Relaxed structures from a DFT study of CCCC adsorbed on Co/Si-terminated CoSi(100)

They can include metastable forms and reference structures, such as a clean host or a free molecule. Learned potentials proposed many of the starting structures, and made any amorphous part.

A slab (C4Co48Si48), relaxed in rev-vdW-DF2 with the first 48 atoms held:
100
Lattice="12.4992 0 0 -3.1248 9.3744 0 0 0 22.5" pbc="T T F"
Co 0 2.219 6
Co 6.25 2.219 6
Co 3.125 5.344 6
Co 9.374 5.344 6
Co 0 8.469 6
Co 6.25 8.469 6
Si 0.983 0 6.055
Si 7.232 0 6.055
Si 4.107 3.125 6.055
Si 10.357 3.125 6.055
Si 0.983 6.25 6.055
Si 7.232 6.25 6.055
Si 4.687 0.58 6.874
Si 10.937 0.58 6.874
Co 2.468 1.562 6.929
Co 8.718 1.562 6.929
Si 1.562 3.704 6.874
Si 7.812 3.704 6.874
Co -0.657 4.687 6.929
Co 5.593 4.687 6.929
Si -1.562 6.829 6.874
Si 4.687 6.829 6.874
Co 2.468 7.812 6.929
Co 8.718 7.812 6.929
Co 4.687 2.468 8.21
Co 10.937 2.468 8.21
Co 1.562 5.593 8.21
Co 7.812 5.593 8.21
Co -1.562 8.718 8.21
Co 4.687 8.718 8.21
Si 0.58 1.562 8.264
Si 6.829 1.562 8.264
Si 3.704 4.687 8.264
Si 9.954 4.687 8.264
Si 0.58 7.812 8.264
Si 6.829 7.812 8.264
Co 5.344 0 9.139
Co 11.594 0 9.139
Si 3.125 0.983 9.084
Si 9.374 0.983 9.084
Co 2.219 3.125 9.139
Co 8.469 3.125 9.139
Si 0 4.107 9.084
Si 6.25 4.107 9.084
Co -0.906 6.25 9.139
Co 5.344 6.25 9.139
Si 3.125 7.232 9.084
Si 9.374 7.232 9.084
Co 0.015 2.23 10.427
Co 6.264 2.21 10.421
Co 3.14 5.336 10.421
Co 9.372 5.332 10.419
Co 0.023 8.486 10.427
Co 6.261 8.465 10.43
Si 0.99 0.011 10.492
Si 7.236 0.001 10.496
Si 4.106 3.12 10.505
Si 10.357 3.128 10.483
Si 7.223 6.248 10.499
Si 0.991 6.259 10.483
Si 4.708 0.58 11.304
Si 10.94 0.57 11.311
Co 8.743 1.534 11.316
Si 1.579 3.731 11.295
Si 7.807 3.682 11.303
Co -0.658 4.701 11.328
Co 5.606 4.657 11.322
Si -1.565 6.807 11.261
Si 4.694 6.815 11.304
Co 2.501 7.788 11.299
Co 8.713 7.812 11.324
Co 2.479 1.553 11.375
Co 4.722 2.48 12.627
Co 10.962 2.49 12.608
Co 1.586 5.616 12.608
Co 7.825 5.585 12.635
Co -1.48 8.617 12.569
Co 4.74 8.742 12.618
Si 0.579 1.668 12.727
Si 9.978 4.62 12.801
Si 0.661 7.793 12.82
Si 6.856 1.551 12.851
Si 3.715 4.673 12.87
Si 6.849 7.834 12.862
Co 8.453 3.064 13.419
Co 5.33 6.202 13.406
Si 9.296 7.08 13.395
Co 2.233 9.315 13.416
Co 11.722 0.026 13.527
Si 9.461 0.956 13.491
Co 2.109 3.123 13.529
Si 6.316 4.044 13.486
Si 0.027 4.113 13.509
Co -0.933 6.218 13.491
Si 3.221 7.184 13.469
Si 3.297 0.945 13.579
C -2.338 8.618 14.536
C 0.718 0.654 14.644
C 1.732 1.586 14.564
C -1.583 7.481 14.588

A slab (C4Co48Si48), relaxed in rev-vdW-DF2 with the first 48 atoms held:
100
Lattice="12.4992 0 0 -3.1248 9.3744 0 0 0 22.5" pbc="T T F"
Co 0 2.219 6
Co 6.25 2.219 6
Co 3.125 5.344 6
Co 9.374 5.344 6
Co 0 8.469 6
Co 6.25 8.469 6
Si 0.983 0 6.055
Si 7.232 0 6.055
Si 4.107 3.125 6.055
Si 10.357 3.125 6.055
Si 0.983 6.25 6.055
Si 7.232 6.25 6.055
Si 4.687 0.58 6.874
Si 10.937 0.58 6.874
Co 2.468 1.562 6.929
Co 8.718 1.562 6.929
Si 1.562 3.704 6.874
Si 7.812 3.704 6.874
Co -0.657 4.687 6.929
Co 5.593 4.687 6.929
Si -1.562 6.829 6.874
Si 4.687 6.829 6.874
Co 2.468 7.812 6.929
Co 8.718 7.812 6.929
Co 4.687 2.468 8.21
Co 10.937 2.468 8.21
Co 1.562 5.593 8.21
Co 7.812 5.593 8.21
Co -1.562 8.718 8.21
Co 4.687 8.718 8.21
Si 0.58 1.562 8.264
Si 6.829 1.562 8.264
Si 3.704 4.687 8.264
Si 9.954 4.687 8.264
Si 0.58 7.812 8.264
Si 6.829 7.812 8.264
Co 5.344 0 9.139
Co 11.594 0 9.139
Si 3.125 0.983 9.084
Si 9.374 0.983 9.084
Co 2.219 3.125 9.139
Co 8.469 3.125 9.139
Si 0 4.107 9.084
Si 6.25 4.107 9.084
Co -0.906 6.25 9.139
Co 5.344 6.25 9.139
Si 3.125 7.232 9.084
Si 9.374 7.232 9.084
Co 0.005 2.217 10.407
Co 6.259 2.215 10.426
Co 3.145 5.341 10.425
Co 9.386 5.349 10.433
Co 0.032 8.473 10.409
Co 6.258 8.462 10.425
Si 4.106 3.121 10.503
Si 10.354 3.125 10.48
Si 0.991 6.249 10.485
Si 7.234 6.25 10.505
Si -2.137 9.369 10.475
Si 4.107 9.373 10.498
Si 4.699 0.566 11.309
Si 10.931 0.561 11.314
Co 2.487 1.546 11.342
Co 8.728 1.539 11.312
Si 1.579 3.701 11.302
Si 7.814 3.695 11.307
Co -0.638 4.66 11.3
Co 5.61 4.661 11.318
Si -1.55 6.809 11.292
Si 4.697 6.818 11.306
Co 2.491 7.782 11.314
Co 8.718 7.797 11.376
Co -1.518 8.697 12.539
Co 4.715 2.47 12.622
Co 10.977 2.498 12.592
Co 1.611 5.606 12.597
Co 7.858 5.609 12.631
Co 4.746 8.746 12.621
Si 0.574 1.585 12.695
Si 9.988 4.656 12.847
Si 0.604 7.803 12.833
Si 6.862 7.807 12.836
Si 6.846 1.548 12.852
Si 3.723 4.65 12.866
Co 8.451 3.076 13.417
Co -0.88 6.183 13.392
Co 5.335 6.197 13.408
Co 2.212 9.313 13.419
Co 11.599 0.031 13.525
Si 9.462 0.978 13.482
Co 2.166 3.049 13.523
Si 0.084 4.08 13.475
Si 6.333 4.064 13.471
Si 9.474 7.072 13.539
Si 3.227 7.185 13.464
Si 3.216 0.919 13.564
C 1.973 1.802 14.925
C 9.202 8.228 14.941
C 0.263 0.011 15.339
C 1.172 0.969 15.505

A slab (C4Co48Si48), relaxed in rev-vdW-DF2 with the first 48 atoms held:
100
Lattice="12.4992 0 0 -3.1248 9.3744 0 0 0 22.5" pbc="T T F"
Co 0 2.219 6
Co 6.25 2.219 6
Co 3.125 5.344 6
Co 9.374 5.344 6
Co 0 8.469 6
Co 6.25 8.469 6
Si 0.983 0 6.055
Si 7.232 0 6.055
Si 4.107 3.125 6.055
Si 10.357 3.125 6.055
Si 0.983 6.25 6.055
Si 7.232 6.25 6.055
Si 4.687 0.58 6.874
Si 10.937 0.58 6.874
Co 2.468 1.562 6.929
Co 8.718 1.562 6.929
Si 1.562 3.704 6.874
Si 7.812 3.704 6.874
Co -0.657 4.687 6.929
Co 5.593 4.687 6.929
Si -1.562 6.829 6.874
Si 4.687 6.829 6.874
Co 2.468 7.812 6.929
Co 8.718 7.812 6.929
Co 4.687 2.468 8.21
Co 10.937 2.468 8.21
Co 1.562 5.593 8.21
Co 7.812 5.593 8.21
Co -1.562 8.718 8.21
Co 4.687 8.718 8.21
Si 0.58 1.562 8.264
Si 6.829 1.562 8.264
Si 3.704 4.687 8.264
Si 9.954 4.687 8.264
Si 0.58 7.812 8.264
Si 6.829 7.812 8.264
Co 5.344 0 9.139
Co 11.594 0 9.139
Si 3.125 0.983 9.084
Si 9.374 0.983 9.084
Co 2.219 3.125 9.139
Co 8.469 3.125 9.139
Si 0 4.107 9.084
Si 6.25 4.107 9.084
Co -0.906 6.25 9.139
Co 5.344 6.25 9.139
Si 3.125 7.232 9.084
Si 9.374 7.232 9.084
Co 0.012 2.224 10.433
Co 6.27 2.217 10.425
Co 3.157 5.348 10.41
Co 9.383 5.338 10.425
Co 0.006 8.466 10.408
Co 6.259 8.464 10.426
Si 0.98 0.001 10.48
Si 4.116 3.124 10.485
Si 10.359 3.126 10.505
Si 0.988 6.245 10.475
Si 7.232 6.248 10.498
Si 4.107 9.371 10.504
Si 4.704 0.576 11.302
Si 10.939 0.57 11.307
Co 2.487 1.535 11.3
Co 8.735 1.536 11.318
Si 1.575 3.685 11.292
Si 7.822 3.694 11.306
Co 5.616 4.658 11.314
Si -1.568 6.811 11.315
Si 4.699 6.815 11.309
Co 2.487 7.796 11.342
Co 8.729 7.789 11.312
Co -0.656 4.673 11.377
Co 1.607 5.572 12.539
Co 4.736 2.481 12.597
Co 10.983 2.484 12.631
Co 7.871 5.621 12.621
Co -1.522 8.747 12.592
Co 4.715 8.72 12.622
Si 0.574 7.835 12.695
Si 0.614 1.531 12.846
Si 3.729 4.679 12.833
Si 9.987 4.683 12.836
Si 6.849 1.525 12.866
Si 6.846 7.798 12.852
Co 2.244 3.058 13.392
Co 8.46 3.072 13.409
Co 5.338 6.188 13.419
Co 8.451 9.326 13.417
Si 9.458 0.939 13.471
Si 3.209 0.955 13.475
Si 0.101 3.948 13.539
Si 6.352 4.06 13.463
Co -0.9 6.282 13.527
Si 9.462 7.228 13.482
Co 2.167 9.3 13.523
Si 3.216 7.169 13.565
C -0.174 5.105 14.941
C 1.975 8.051 14.926
C 0.262 6.262 15.339
C 1.172 7.219 15.504

A slab (C4Co48Si48), relaxed in rev-vdW-DF2 with the first 48 atoms held:
100
Lattice="12.4992 0 0 -3.1248 9.3744 0 0 0 22.5" pbc="T T F"
Co 0 2.219 6
Co 6.25 2.219 6
Co 3.125 5.344 6
Co 9.374 5.344 6
Co 0 8.469 6
Co 6.25 8.469 6
Si 0.983 0 6.055
Si 7.232 0 6.055
Si 4.107 3.125 6.055
Si 10.357 3.125 6.055
Si 0.983 6.25 6.055
Si 7.232 6.25 6.055
Si 4.687 0.58 6.874
Si 10.937 0.58 6.874
Co 2.468 1.562 6.929
Co 8.718 1.562 6.929
Si 1.562 3.704 6.874
Si 7.812 3.704 6.874
Co -0.657 4.687 6.929
Co 5.593 4.687 6.929
Si -1.562 6.829 6.874
Si 4.687 6.829 6.874
Co 2.468 7.812 6.929
Co 8.718 7.812 6.929
Co 4.687 2.468 8.21
Co 10.937 2.468 8.21
Co 1.562 5.593 8.21
Co 7.812 5.593 8.21
Co -1.562 8.718 8.21
Co 4.687 8.718 8.21
Si 0.58 1.562 8.264
Si 6.829 1.562 8.264
Si 3.704 4.687 8.264
Si 9.954 4.687 8.264
Si 0.58 7.812 8.264
Si 6.829 7.812 8.264
Co 5.344 0 9.139
Co 11.594 0 9.139
Si 3.125 0.983 9.084
Si 9.374 0.983 9.084
Co 2.219 3.125 9.139
Co 8.469 3.125 9.139
Si 0 4.107 9.084
Si 6.25 4.107 9.084
Co -0.906 6.25 9.139
Co 5.344 6.25 9.139
Si 3.125 7.232 9.084
Si 9.374 7.232 9.084
Co 0.032 2.223 10.409
Co 6.258 2.213 10.425
Co 3.134 5.339 10.426
Co 9.38 5.342 10.408
Co 0.02 8.466 10.425
Co 6.261 8.474 10.433
Si 0.991 -0.001 10.485
Si 7.234 0.001 10.505
Si 4.107 3.123 10.498
Si 10.363 3.12 10.475
Si 0.982 6.246 10.504
Si 7.229 6.25 10.48
Si 4.697 0.569 11.306
Si 10.949 0.56 11.292
Co 2.491 1.533 11.314
Si 1.574 3.691 11.309
Si 7.806 3.686 11.314
Co -0.638 4.671 11.341
Co 5.604 4.664 11.312
Si -1.545 6.826 11.303
Si 4.69 6.82 11.307
Co 2.486 7.786 11.318
Co 8.737 7.785 11.3
Co 8.718 1.548 11.377
Co 10.981 2.447 12.539
Co 4.746 2.496 12.621
Co 1.59 5.595 12.622
Co 7.853 5.623 12.592
Co -1.514 8.731 12.597
Co 4.733 8.734 12.631
Si 9.949 4.71 12.695
Si 0.604 1.554 12.832
Si 6.862 1.558 12.837
Si 6.864 7.781 12.846
Si 3.721 4.673 12.852
Si 0.599 7.775 12.866
Co 2.212 3.063 13.419
Co 5.326 6.201 13.418
Co 2.21 9.322 13.409
Co 8.494 9.308 13.393
Si 9.475 0.823 13.539
Si 3.227 0.935 13.463
Co 8.474 3.157 13.527
Si 6.337 4.104 13.482
Co -0.958 6.175 13.523
Si 3.208 7.189 13.471
Si 9.459 7.205 13.474
Si 0.091 4.045 13.565
C 9.2 1.98 14.941
C -1.15 4.927 14.926
C 9.638 3.136 15.34
C 10.546 4.094 15.505

A slab (C4Co48Si48), relaxed in rev-vdW-DF2 with the first 48 atoms held:
100
Lattice="12.4992 0 0 -3.1248 9.3744 0 0 0 22.5" pbc="T T F"
Co 0 2.219 6
Co 6.25 2.219 6
Co 3.125 5.344 6
Co 9.374 5.344 6
Co 0 8.469 6
Co 6.25 8.469 6
Si 0.983 0 6.055
Si 7.232 0 6.055
Si 4.107 3.125 6.055
Si 10.357 3.125 6.055
Si 0.983 6.25 6.055
Si 7.232 6.25 6.055
Si 4.687 0.58 6.874
Si 10.937 0.58 6.874
Co 2.468 1.562 6.929
Co 8.718 1.562 6.929
Si 1.562 3.704 6.874
Si 7.812 3.704 6.874
Co -0.657 4.687 6.929
Co 5.593 4.687 6.929
Si -1.562 6.829 6.874
Si 4.687 6.829 6.874
Co 2.468 7.812 6.929
Co 8.718 7.812 6.929
Co 4.687 2.468 8.21
Co 10.937 2.468 8.21
Co 1.562 5.593 8.21
Co 7.812 5.593 8.21
Co -1.562 8.718 8.21
Co 4.687 8.718 8.21
Si 0.58 1.562 8.264
Si 6.829 1.562 8.264
Si 3.704 4.687 8.264
Si 9.954 4.687 8.264
Si 0.58 7.812 8.264
Si 6.829 7.812 8.264
Co 5.344 0 9.139
Co 11.594 0 9.139
Si 3.125 0.983 9.084
Si 9.374 0.983 9.084
Co 2.219 3.125 9.139
Co 8.469 3.125 9.139
Si 0 4.107 9.084
Si 6.25 4.107 9.084
Co -0.906 6.25 9.139
Co 5.344 6.25 9.139
Si 3.125 7.232 9.084
Si 9.374 7.232 9.084
Co 0.004 2.224 10.425
Co 6.264 2.217 10.419
Co 3.137 5.333 10.423
Co 9.38 5.342 10.42
Co 0.014 8.476 10.441
Co 6.263 8.462 10.427
Si 7.239 0.002 10.486
Si 4.105 3.129 10.496
Si 10.355 3.136 10.492
Si 0.986 6.242 10.485
Si 7.231 6.249 10.5
Si -2.143 9.37 10.503
Si 4.721 0.574 11.284
Si 10.929 0.586 11.283
Co 8.734 1.547 11.305
Si 1.573 3.691 11.322
Si 7.814 3.698 11.303
Co -0.653 4.691 11.331
Co 5.608 4.663 11.317
Si -1.565 6.817 11.303
Si 4.692 6.812 11.303
Co 2.498 7.774 11.293
Co 8.739 7.787 11.319
Co 2.481 1.539 11.367
Co 4.739 2.487 12.602
Co 10.976 2.522 12.622
Co 1.594 5.584 12.609
Co 7.855 5.611 12.639
Co -1.508 8.688 12.648
Co 4.719 8.74 12.602
Si 0.571 1.585 12.755
Si 6.863 1.554 12.846
Si 9.986 4.674 12.835
Si 0.671 7.774 12.798
Si 6.823 7.814 12.846
Si 3.715 4.657 12.879
Co 8.453 3.085 13.411
Co 5.32 6.195 13.413
Co 2.233 9.317 13.393
Co 8.429 9.354 13.359
Si 3.302 0.926 13.492
Si 9.459 0.964 13.464
Si 0.058 4.099 13.518
Si 6.333 4.065 13.475
Co -0.89 6.231 13.478
Si 3.215 7.179 13.463
Si 9.303 7.184 13.495
Co 2.183 3.031 13.574
C -1.613 7.59 14.573
C 2.201 1.891 14.982
C -1.385 8.791 15.05
C 2.09 0.647 15.397
